Relaxed structures: WSi2 on AlP(110)

The contact is strained to fit the semiconductor's face, in one or more orientations, and the learned potential PET-MAD chose the terminations. DFT then relaxed each cell, with the semiconductor's middle held.

A periodic cell with two interfaces (Al45P47Si48W24), relaxed in r2SCAN:
164
Lattice="3.8692 5.4719 0 -7.7385 5.4719 0 0.3074 -2.2843 46.0772" pbc="T T T"
Al -1.935 2.736 0
Al 1.935 2.736 0
P -3.869 4.104 0
P 0 4.104 0
Al -1.935 8.208 0
P -3.869 9.576 0
Al 0 0 1.935
P -1.935 1.368 1.935
Al -3.869 5.472 1.935
Al 0 5.472 1.935
P -5.804 6.84 1.935
P -1.935 6.84 1.935
Al -1.935 2.736 3.869
Al 1.935 2.736 3.869
P -3.869 4.104 3.869
P 0 4.104 3.869
Al -1.935 8.208 3.869
P -3.869 9.576 3.869
Al -0.005 -0.01 5.81
P -1.936 1.368 5.796
Al -3.87 5.479 5.808
Al -0.002 5.475 5.798
P -5.812 6.838 5.817
P -1.932 6.851 5.817
Al -1.942 2.75 7.715
P 0 4.103 7.727
P -3.884 9.556 7.74
Al 1.919 2.712 7.775
P -3.865 4.137 7.76
Al -1.924 8.224 7.759
P -1.934 1.373 9.632
Al 0.003 5.485 9.644
Al -0.032 -0.037 9.68
Al -3.851 5.519 9.701
P -5.841 6.811 9.732
P -1.905 6.882 9.717
Al -1.933 2.784 11.52
P 0.003 4.117 11.575
Al -1.89 8.306 11.636
P -3.927 9.47 11.566
Al 1.866 2.661 11.713
P -3.818 4.191 11.653
P -1.871 1.282 13.338
Al -0.043 5.572 13.428
Al -0.067 -0.281 13.582
Al -3.787 5.583 13.597
P -5.919 6.659 13.634
P -1.875 7.051 13.627
Si -1.648 2.283 15.356
P -0.29 4.182 15.369
Si -4.116 9.555 15.829
Si 1.581 1.355 15.939
Si -3.547 4.907 15.924
Si -1.754 7.717 15.891
Si 0.973 5.915 16.14
W -0.64 0.868 17.232
W -3.328 2.69 17.206
W 1.313 3.619 17.217
W -5.836 4.52 17.235
W -3.916 7.281 17.249
W -1.349 5.471 17.254
Si -1.005 3.152 18.399
Si 1.583 1.331 18.506
Si 3.535 4.08 18.473
Si -3.586 4.99 18.482
Si 0.94 5.906 18.548
Si -1.671 7.731 18.5
Si -0.67 0.897 19.812
Si -3.256 2.716 19.806
Si 1.251 3.611 19.807
Si -5.84 4.529 19.807
Si -1.337 5.432 19.814
Si -3.905 7.271 19.811
W 1.582 1.339 21.103
W -1.004 3.162 21.077
W 3.512 4.078 21.098
W -3.591 4.987 21.094
W 0.934 5.897 21.099
W -1.647 7.728 21.096
Si -0.677 0.883 22.377
Si -3.263 2.712 22.369
Si 1.255 3.619 22.368
Si -5.841 4.533 22.374
Si -1.326 5.444 22.368
Si -3.903 7.27 22.375
Si 1.58 1.341 23.713
Si -1.002 3.164 23.702
Si 3.514 4.074 23.709
Si -3.58 4.991 23.706
Si 0.929 5.902 23.71
Si -1.65 7.724 23.705
W -0.682 0.885 25
W -3.267 2.708 24.978
W 1.254 3.619 24.98
W -5.834 4.531 24.981
W -1.324 5.447 24.979
W -3.903 7.27 24.988
Si 1.575 1.333 26.274
Si -1.014 3.154 26.263
Si 3.522 4.09 26.269
Si -3.582 4.994 26.269
Si 0.937 5.909 26.271
Si -1.649 7.721 26.271
Si 1.262 3.627 27.531
Si -3.265 2.712 27.596
Si -5.833 4.525 27.574
Si -1.347 5.452 27.578
Si -3.881 7.274 27.608
Si -0.683 0.873 27.68
W -1.027 3.193 28.821
W -3.594 5.002 28.83
W -1.644 7.713 28.844
W 1.636 1.342 28.864
W 3.552 4.062 28.851
W 0.866 5.886 28.869
Si 1.294 3.64 29.939
Si -5.834 4.551 30.141
Si -3.226 2.629 30.153
Si -1.431 5.443 30.187
Si -3.797 7.28 30.251
Si -1.325 0.007 30.722
P 0.032 1.906 30.709
P -5.593 4.38 32.445
Al -3.461 3.304 32.481
P -1.551 4.775 32.45
Al -3.611 8.386 32.498
Al 0.283 3.299 32.65
P 2.325 4.48 32.742
P -3.495 1.913 34.425
Al -5.549 5.856 34.365
Al -1.567 6.028 34.442
P 0.326 1.841 34.501
P -3.605 7.192 34.513
Al -1.609 0.508 34.56
P -5.522 4.532 36.346
Al -3.532 3.241 36.378
Al 0.323 3.207 36.434
P -1.585 4.603 36.361
P 2.255 4.566 36.446
Al -3.581 8.628 36.399
P 0.316 1.823 38.35
P -3.549 1.857 38.317
Al -5.504 5.904 38.303
Al -1.608 5.943 38.319
P -3.568 7.275 38.338
Al -1.626 0.47 38.363
Al -3.558 3.197 40.271
Al 0.31 3.193 40.28
P -5.5 4.556 40.26
P -1.62 4.569 40.26
P 2.246 4.557 40.281
Al -3.562 8.652 40.269
Al -1.627 0.452 42.208
P -3.562 1.82 42.208
P 0.307 1.82 42.208
Al -5.496 5.924 42.208
Al -1.627 5.924 42.208
P -3.562 7.292 42.208
Al -3.562 3.188 44.143
Al 0.307 3.188 44.143
P -5.496 4.556 44.143
P -1.627 4.556 44.143
P 2.242 4.556 44.143
Al -3.562 8.66 44.143

A periodic cell with two interfaces (Al60P60Si60W30), relaxed in r2SCAN:
210
Lattice="-7.7385 0 0 -3.8692 -10.9438 0 1.8728 -2.2073 43.1157" pbc="T T T"
Al -9.673 -8.208 0
Al -5.804 -8.208 0
P -7.738 -6.84 0
P -3.869 -6.84 0
Al -5.804 -2.736 0
Al -1.935 -2.736 0
P -7.738 -1.368 0
P -3.869 -1.368 0
Al -7.738 -10.944 1.935
Al -3.869 -10.944 1.935
P -9.673 -9.576 1.935
P -5.804 -9.576 1.935
Al -7.738 -5.472 1.935
Al -3.869 -5.472 1.935
P -5.804 -4.104 1.935
P -1.935 -4.104 1.935
Al -9.673 -8.208 3.869
Al -5.804 -8.208 3.869
P -7.738 -6.84 3.869
P -3.869 -6.84 3.869
Al -5.804 -2.736 3.869
Al -1.935 -2.736 3.869
P -7.738 -1.368 3.869
P -3.869 -1.368 3.869
Al -7.758 -10.94 5.802
Al -3.896 -10.949 5.816
P -9.7 -9.58 5.797
P -5.823 -9.57 5.817
Al -7.756 -5.475 5.8
Al -3.895 -5.476 5.81
P -5.826 -4.099 5.817
P -1.957 -4.109 5.807
Al -9.719 -8.211 7.725
P -7.775 -6.853 7.723
Al -1.981 -2.739 7.741
P -3.91 -1.362 7.733
Al -5.837 -8.229 7.78
P -3.912 -6.832 7.758
Al -5.846 -2.721 7.753
P -0.049 -1.373 7.761
P -9.757 -9.607 9.64
Al -7.804 -5.443 9.619
Al -7.813 -10.964 9.684
Al -3.919 -10.997 9.734
P -5.853 -9.619 9.727
Al -3.94 -5.427 9.674
P -5.882 -4.085 9.696
P -1.987 -4.06 9.706
Al -9.807 -8.112 11.446
P -7.821 -6.896 11.452
P -4.007 -6.793 11.602
Al -1.956 -2.651 11.644
P -3.986 -1.434 11.59
Al -5.896 -8.242 11.671
Al -5.866 -2.85 11.723
P 0.034 -1.331 11.775
Al -8.084 -11.048 13.515
Al -3.812 -10.628 13.548
P -5.996 -9.741 13.494
P -9.577 -9.134 13.527
Al -8.308 -5.856 13.482
Al -3.96 -5.372 13.485
P -2.02 -3.998 13.543
P -6.222 -4.468 13.638
Si -6.487 -3.188 15.502
Si -6.452 -7.653 15.739
W -9.02 -7.649 15.742
Si -2.59 -9.841 15.759
Si -3.88 -7.639 15.82
Si -2.606 -5.475 15.821
Si -2.588 -1.123 15.845
Si 0.038 -1.112 15.77
Si -7.703 -9.845 15.939
W -5.151 -9.841 15.924
W -5.15 -5.458 15.888
W -1.332 -3.297 15.93
Si -3.885 -3.237 15.85
W -5.119 -1.066 15.929
Si -7.737 -5.454 15.955
Si -8.391 -10.939 18.129
Si -5.794 -10.934 18.118
W -3.223 -10.937 18.133
Si -9.663 -8.739 18.083
Si -4.514 -8.744 18.108
Si -8.389 -6.562 18.122
Si -5.795 -6.554 18.102
W -3.214 -6.572 18.136
Si -4.528 -4.37 18.097
Si -1.943 -4.363 18.119
Si -5.796 -2.187 18.112
Si -0.643 -2.18 18.111
W -7.097 -8.729 18.156
W -7.101 -4.363 18.163
W -3.225 -2.18 18.176
Si -7.738 -9.834 20.412
W -5.159 -9.838 20.421
Si -2.587 -9.838 20.406
W -9.031 -7.65 20.416
Si -6.455 -7.649 20.42
Si -3.866 -7.647 20.409
Si -7.736 -5.459 20.403
W -5.161 -5.464 20.419
Si -2.588 -5.464 20.415
Si -6.46 -3.274 20.426
Si -3.872 -3.273 20.413
W -1.297 -3.273 20.426
W -5.166 -1.083 20.424
Si -2.588 -1.084 20.422
Si 0.002 -1.08 20.406
Si -8.397 -10.932 22.694
Si -5.807 -10.932 22.702
W -3.23 -10.933 22.69
W -7.1 -8.742 22.691
Si -4.523 -8.744 22.693
Si -1.935 -8.74 22.708
Si -8.393 -6.555 22.707
Si -5.804 -6.551 22.703
W -3.227 -6.555 22.692
W -7.102 -4.368 22.698
Si -4.523 -4.369 22.693
Si -1.936 -4.365 22.704
Si -5.804 -2.176 22.716
W -3.231 -2.179 22.697
Si -0.656 -2.18 22.7
W -5.166 -9.839 24.939
W -9.042 -12.022 24.954
Si -6.47 -12.029 25.017
Si -3.886 -12.022 24.996
Si -7.738 -9.845 25.004
Si -2.585 -9.838 25.003
Si -6.464 -7.655 24.985
W -1.296 -7.652 24.981
Si -3.866 -7.649 24.996
Si -7.736 -5.454 25.032
Si -2.588 -5.46 25.005
W -5.171 -5.444 24.959
Si -6.463 -3.277 24.995
Si -3.869 -3.269 25.012
W -1.287 -3.287 24.976
W -3.279 -10.956 27.185
W -7.064 -8.725 27.185
Si -5.779 -6.56 27.177
W -3.227 -6.556 27.19
Si -5.815 -2.17 27.162
W -3.226 -2.174 27.224
Si -5.83 -10.896 27.267
Si -4.533 -8.783 27.268
Si -1.907 -8.77 27.347
Si -1.956 -4.355 27.293
Si -0.684 -2.19 27.296
Si -0.666 -6.558 27.357
W -7.097 -4.364 27.372
Si -4.528 -4.368 27.372
Si -8.432 -10.846 27.608
P -8.18 -12.134 29.468
P -3.976 -11.661 29.572
Al -6.175 -7.769 29.598
Al -1.903 -7.344 29.568
P -4.088 -6.461 29.618
P -7.665 -5.855 29.589
Al -6.398 -2.577 29.632
Al -2.047 -2.092 29.63
P -1.934 -8.997 31.338
Al -7.835 -10.516 31.39
Al -3.994 -4.966 31.444
Al -3.924 -10.316 31.472
P -5.954 -9.101 31.523
P -2.105 -3.515 31.511
Al -0.167 -4.835 31.669
P -5.919 -3.619 31.663
P -7.857 -11.754 33.416
P -3.962 -11.73 33.408
Al -5.919 -7.69 33.431
Al -2.024 -7.722 33.381
P -3.959 -6.345 33.387
Al -2.046 -2.153 33.441
P -7.863 -6.333 33.474
Al -5.91 -2.169 33.497
Al -3.95 -4.959 35.336
Al -7.828 -10.394 35.361
Al -3.963 -10.411 35.374
P -5.892 -9.035 35.381
P -2.031 -9.046 35.353
Al -0.094 -4.94 35.39
P -5.888 -3.582 35.392
P -2.025 -3.561 35.356
P -7.815 -11.774 37.297
P -3.946 -11.785 37.308
Al -5.878 -7.672 37.314
Al -2.015 -7.681 37.3
P -3.942 -6.302 37.297
P -0.081 -6.312 37.318
Al -5.876 -2.208 37.316
Al -2.015 -2.208 37.307
Al -7.8 -10.415 39.247
Al -3.931 -10.415 39.247
P -5.866 -9.047 39.247
P -1.996 -9.047 39.247
Al -3.931 -4.943 39.247
Al -0.062 -4.943 39.247
P -5.866 -3.575 39.247
P -1.996 -3.575 39.247
P -7.8 -11.783 41.181
P -3.931 -11.783 41.181
Al -5.866 -7.679 41.181
Al -1.996 -7.679 41.181
P -3.931 -6.311 41.181
P -0.062 -6.311 41.181
Al -5.866 -2.207 41.181
Al -1.996 -2.207 41.181

A periodic cell with two interfaces (Al60P60Si60W30), relaxed in r2SCAN:
210
Lattice="-7.7385 0 0 -3.8692 -10.9438 0 -0.0513 3.2793 43.0786" pbc="T T T"
Al -9.673 -8.208 0
Al -5.804 -8.208 0
P -7.738 -6.84 0
P -3.869 -6.84 0
Al -5.804 -2.736 0
Al -1.935 -2.736 0
P -7.738 -1.368 0
P -3.869 -1.368 0
P -9.673 -9.576 1.935
P -5.804 -9.576 1.935
Al -7.738 -5.472 1.935
Al -3.869 -5.472 1.935
P -5.804 -4.104 1.935
P -1.935 -4.104 1.935
Al -7.738 0 1.935
Al -3.869 0 1.935
Al -9.673 -8.208 3.869
Al -5.804 -8.208 3.869
P -7.738 -6.84 3.869
P -3.869 -6.84 3.869
Al -5.804 -2.736 3.869
Al -1.935 -2.736 3.869
P -7.738 -1.368 3.869
P -3.869 -1.368 3.869
P -9.686 -9.578 5.797
P -5.811 -9.568 5.816
Al -7.745 -5.474 5.801
Al -3.882 -5.472 5.805
P -5.815 -4.098 5.815
P -1.944 -4.106 5.806
Al -7.753 -0.001 5.813
Al -3.876 0.005 5.801
Al -9.696 -8.206 7.725
P -7.754 -6.847 7.729
P -3.89 -6.831 7.748
Al -1.959 -2.731 7.738
P -3.89 -1.358 7.733
Al -5.817 -8.224 7.777
Al -5.825 -2.718 7.75
P -7.764 -1.366 7.757
P -9.722 -9.596 9.643
Al -7.778 -5.44 9.629
P -5.824 -9.602 9.727
Al -3.909 -5.421 9.656
P -5.852 -4.082 9.692
P -1.958 -4.054 9.7
Al -7.757 -0.037 9.723
Al -3.909 -0.01 9.681
Al -9.771 -8.104 11.458
P -7.79 -6.876 11.48
P -3.965 -6.78 11.582
Al -1.91 -2.632 11.627
P -3.935 -1.415 11.589
Al -5.861 -8.216 11.668
Al -5.811 -2.833 11.708
P -7.659 -1.323 11.751
Al -3.901 -5.343 13.448
P -5.984 -9.72 13.474
P -9.572 -9.168 13.531
Al -8.24 -5.818 13.517
P -1.957 -3.983 13.527
Al -4.198 -0.09 13.524
Al -7.697 0.332 13.498
P -6.147 -4.441 13.639
Si -6.348 -3.21 15.526
Si -6.306 -7.697 15.692
Si -7.606 -1.161 15.705
W -8.908 -7.687 15.787
Si -3.78 -7.693 15.785
Si -2.482 -5.515 15.815
Si -3.768 -3.278 15.828
Si -2.439 -1.146 15.821
Si -6.325 1.042 15.775
W -5.029 -5.52 15.852
W -8.941 -3.333 15.927
W -4.997 -1.096 15.933
Si -3.709 1.066 15.922
W -1.154 1.056 15.898
Si -7.607 -5.485 15.965
Si -10.175 -7.689 18.058
Si -7.602 -7.693 18.051
W -5.018 -7.695 18.127
W -8.894 -5.514 18.15
Si -6.297 -5.506 18.116
Si -3.736 -5.503 18.085
Si -7.591 -3.316 18.082
Si -2.446 -3.309 18.092
Si -6.307 -1.128 18.086
Si -3.725 -1.129 18.093
W -1.133 -1.118 18.139
Si -7.583 1.062 18.112
Si -2.426 1.058 18.117
W -5.023 -3.324 18.152
W -5.015 1.075 18.162
W -8.893 -7.689 20.401
Si -6.315 -7.694 20.386
Si -3.733 -7.692 20.378
Si -10.183 -5.502 20.406
Si -7.606 -5.504 20.393
W -5.023 -5.506 20.404
W -8.891 -3.315 20.404
Si -6.314 -3.313 20.394
Si -3.736 -3.316 20.381
Si -7.6 -1.128 20.387
W -5.02 -1.127 20.402
Si -2.441 -1.127 20.391
Si -6.311 1.067 20.407
Si -3.737 1.066 20.397
W -1.151 1.065 20.411
Si -10.185 -7.69 22.666
Si -7.609 -7.691 22.678
W -5.026 -7.692 22.666
W -8.894 -5.502 22.672
Si -6.317 -5.5 22.679
Si -3.739 -5.502 22.695
Si -7.603 -3.315 22.684
W -5.023 -3.313 22.668
Si -2.443 -3.313 22.68
Si -6.313 -1.122 22.671
Si -3.738 -1.122 22.681
W -1.153 -1.123 22.668
Si -7.604 1.064 22.697
W -5.025 1.066 22.672
Si -2.447 1.063 22.69
W -8.901 -7.7 24.923
W -5.03 -5.509 24.92
W -8.878 -3.304 24.938
W -5.021 -1.111 24.914
W -1.155 1.064 24.95
Si -6.304 -7.69 24.956
Si -3.742 -7.689 24.989
Si -10.193 -5.494 24.984
Si -7.598 -5.5 24.992
Si -6.314 -3.314 24.989
Si -3.732 -3.314 24.98
Si -7.59 -1.122 24.965
Si -2.432 -1.128 24.96
Si -6.313 1.07 25.019
Si -3.739 1.066 25.025
Si -7.616 -7.668 27.111
W -8.951 -5.518 27.148
W -5.006 -3.281 27.142
W -5.039 -7.702 27.222
Si -3.778 -5.461 27.249
Si -3.719 -1.118 27.156
W -1.164 -1.127 27.18
Si -10.23 -7.699 27.262
Si -2.449 -3.331 27.254
Si -6.335 -1.142 27.301
Si -7.66 1.068 27.29
W -5.049 1.074 27.289
Si -7.615 -3.345 27.374
Si -2.446 1.064 27.383
Si -6.358 -5.394 27.548
P -6.164 -6.625 29.437
P -9.713 -6.167 29.55
P -5.72 -0.409 29.545
Al -8.258 -8.001 29.558
Al -3.919 -7.527 29.627
Al -4.215 -2.273 29.552
Al -7.717 -1.85 29.579
P -2.134 -0.958 29.6
P -7.686 -3.506 31.326
Al -5.839 -5.016 31.369
Al -2.019 0.543 31.409
Al -9.675 -4.816 31.45
P -3.962 -3.599 31.487
P -7.861 1.979 31.494
Al -5.929 0.654 31.617
P -3.949 1.883 31.597
Al -7.811 -7.626 33.449
Al -3.942 -7.607 33.422
P -5.886 -6.268 33.385
P -9.729 -6.24 33.377
Al -7.79 -2.222 33.355
Al -3.943 -2.197 33.396
P -5.886 -0.837 33.434
P -1.989 -0.845 33.35
Al -9.737 -4.919 35.34
Al -5.864 -4.905 35.328
P -7.804 -3.554 35.32
P -3.929 -3.545 35.345
Al -1.987 0.532 35.302
P -7.799 1.926 35.33
P -3.924 1.909 35.349
Al -5.866 0.551 35.353
Al -7.79 -7.664 37.278
Al -3.927 -7.662 37.274
P -9.728 -6.296 37.271
P -5.86 -6.288 37.262
Al -7.798 -2.192 37.266
Al -3.921 -2.185 37.278
P -5.862 -0.824 37.28
P -1.987 -0.814 37.261
Al -9.724 -4.929 39.209
Al -5.855 -4.929 39.209
P -7.79 -3.561 39.209
P -3.92 -3.561 39.209
Al -5.855 0.543 39.209
Al -1.986 0.543 39.209
P -7.79 1.911 39.209
P -3.92 1.911 39.209
Al -7.79 -7.665 41.144
Al -3.92 -7.665 41.144
P -9.724 -6.297 41.144
P -5.855 -6.297 41.144
Al -7.79 -2.193 41.144
Al -3.92 -2.193 41.144
P -5.855 -0.825 41.144
P -1.986 -0.825 41.144

A periodic cell with two interfaces (Al60P60Si59W30), relaxed in r2SCAN:
209
Lattice="3.8692 5.4719 0 -11.6077 5.4719 0 -4.1073 2.5457 43.9213" pbc="T T T"
Al -5.804 2.736 0
Al -1.935 2.736 0
Al 1.935 2.736 0
P -7.738 4.104 0
P -3.869 4.104 0
P 0 4.104 0
Al -5.804 8.208 0
P -7.738 9.576 0
P -1.935 1.368 1.935
Al -7.738 5.472 1.935
Al -3.869 5.472 1.935
Al 0 5.472 1.935
P -9.673 6.84 1.935
P -5.804 6.84 1.935
P -1.935 6.84 1.935
Al -7.738 10.944 1.935
Al -1.935 2.736 3.869
P -7.738 4.104 3.869
P -3.869 4.104 3.869
P 0 4.104 3.869
Al -9.673 8.208 3.869
Al -5.804 8.208 3.869
Al -1.935 8.208 3.869
P -7.738 9.576 3.869
P -1.929 1.364 5.797
Al -7.728 5.478 5.809
Al -3.865 5.468 5.807
Al 0.002 5.471 5.8
P -5.79 6.847 5.82
P -1.933 6.843 5.814
P -9.657 6.853 5.811
Al -7.721 10.954 5.79
Al -1.93 2.738 7.723
P -3.873 4.097 7.741
P 0.011 4.096 7.726
Al -9.634 8.229 7.744
P -7.689 9.583 7.713
P -7.723 4.132 7.763
Al -5.767 8.202 7.771
Al -1.946 8.211 7.755
P -1.917 1.312 9.613
Al -0.044 5.492 9.635
Al -7.66 11.001 9.595
Al -3.863 5.434 9.695
Al -7.668 5.482 9.717
P -1.971 6.839 9.687
P -9.586 6.887 9.706
P -5.755 6.867 9.75
Al -1.896 2.652 11.533
P -3.878 3.934 11.54
P -0.067 4.155 11.541
Al -9.655 8.488 11.464
P -7.635 9.702 11.544
P -7.636 4.104 11.665
Al -5.729 8.295 11.666
Al -1.895 8.009 11.751
Al -11.53 5.805 13.313
P -2.092 1.191 13.491
Al -3.33 4.792 13.621
P -1.733 6.498 13.616
P -10.179 7.726 13.601
Al -7.495 5.339 13.672
P -5.873 7.053 13.665
Al 0.084 4.948 13.864
Si -1.832 2.906 15.026
Si -8.793 7.222 15.197
Si -6.873 10.005 15.227
Si -6.318 3.69 15.3
Si -4.426 6.439 15.256
W -11.045 8.62 15.913
W -9.016 11.414 15.946
W -3.929 4.116 16.074
W -8.388 4.963 16.144
W -2.079 6.863 16.084
W -6.506 7.729 16.096
Si -1.408 4.524 16.949
Si -10.495 6.332 16.916
Si 0.494 7.214 16.889
Si -8.582 9.087 16.895
Si -5.957 5.413 17.035
Si -4.031 8.137 17.035
Si 1.042 4.886 17.782
Si -0.901 2.14 17.862
Si -5.412 3.047 17.961
Si -3.48 5.784 17.962
Si -7.992 6.723 17.969
Si -6.078 9.441 17.972
W -2.929 3.44 18.91
W -0.99 6.186 18.911
W -10.042 8.021 18.907
W -8.109 10.752 18.933
W -7.456 4.365 18.992
W -5.527 7.095 18.979
Si -0.462 3.849 19.873
Si -4.979 4.761 19.926
Si -9.512 5.687 19.908
Si 1.469 6.58 19.869
Si -3.05 7.502 19.931
Si -7.577 8.423 19.912
Si -11.508 6.978 20.847
Si -4.397 2.413 20.866
Si -2.467 5.143 20.863
Si -6.991 6.069 20.899
Si -5.061 8.804 20.89
Si -9.572 9.715 20.851
W -1.935 2.811 21.844
W -0.005 5.545 21.838
W -6.438 3.722 21.87
W -4.505 6.455 21.869
W -9.031 7.376 21.852
W -7.092 10.11 21.864
Si -11.071 8.676 22.835
Si -9.133 11.419 22.84
Si -3.969 4.113 22.858
Si -8.486 5.032 22.855
Si -2.033 6.851 22.862
Si -6.548 7.769 22.854
Si -1.462 4.5 23.812
Si -5.97 5.417 23.829
Si -10.486 6.332 23.812
Si 0.473 7.233 23.82
Si -4.037 8.148 23.828
Si -8.554 9.063 23.811
W -5.446 3.075 24.78
W -3.509 5.812 24.795
W -8.019 6.725 24.761
W -12.527 7.645 24.771
W -6.083 9.458 24.784
W -10.598 10.37 24.769
Si -2.959 3.475 25.802
Si -7.481 4.371 25.793
Si -1.063 6.194 25.805
Si -5.53 7.134 25.807
Si -10.063 8.036 25.776
Si -8.129 10.78 25.776
Si -7.557 8.443 26.746
Si -10.175 12.003 26.74
Si -4.988 4.766 26.784
Si -9.492 5.682 26.751
Si -3.057 7.49 26.841
Si -12.076 9.355 26.793
W -7.051 6.13 27.628
W -0.563 7.878 27.65
W -11.545 7.02 27.677
W -5.087 8.862 27.695
W -9.593 9.71 27.671
W -2.533 5.119 27.754
Si -2.062 2.756 28.507
Si -9.149 7.386 28.486
Si -7.246 10.215 28.517
Si -6.511 3.866 28.621
Si -0.141 5.635 28.646
Si -4.714 6.467 28.659
Al -7.111 7.21 30.1
P -10.461 9.973 30.067
Al -11.75 7.986 30.19
P -6.059 9.328 30.249
Al -4.269 2.644 30.306
P -2.462 4.194 30.268
Al -4.215 7.798 30.596
P -6.259 3.713 30.84
Al -9.902 5.297 32.207
P -11.813 6.713 32.202
Al -9.937 10.903 32.196
Al -2.114 5.333 32.331
P -7.984 6.671 32.252
P -0.241 6.765 32.299
P -4.169 6.515 32.542
Al -6.146 5.254 32.58
P -9.899 9.447 34.119
P -2.144 3.918 34.23
Al -11.812 8.041 34.184
Al -7.978 8.071 34.177
P -6.037 9.418 34.177
Al -4.1 2.573 34.263
P -6.078 3.852 34.423
Al -4.146 7.992 34.352
Al -9.911 5.303 36.14
P -11.836 6.675 36.134
P -7.986 6.693 36.137
Al -9.899 10.761 36.12
Al -2.161 5.283 36.176
P -0.225 6.652 36.179
Al -6.07 5.297 36.265
P -4.122 6.626 36.261
Al -4.098 2.543 38.116
Al -11.838 8.017 38.1
Al -7.984 8.027 38.104
Al -4.119 8.028 38.146
P -13.773 9.386 38.113
P -9.909 9.405 38.085
P -6.046 9.406 38.092
P -6.047 3.901 38.157
Al -9.911 5.282 40.052
Al -6.042 5.282 40.052
Al -2.173 5.282 40.052
P -11.846 6.65 40.052
P -7.977 6.65 40.052
P -4.107 6.65 40.052
Al -9.911 10.754 40.052
P -11.846 12.122 40.052
Al -4.107 2.546 41.987
P -6.042 3.914 41.987
Al -11.846 8.018 41.987
Al -7.977 8.018 41.987
Al -4.107 8.018 41.987
P -13.78 9.386 41.987
P -9.911 9.386 41.987
P -6.042 9.386 41.987
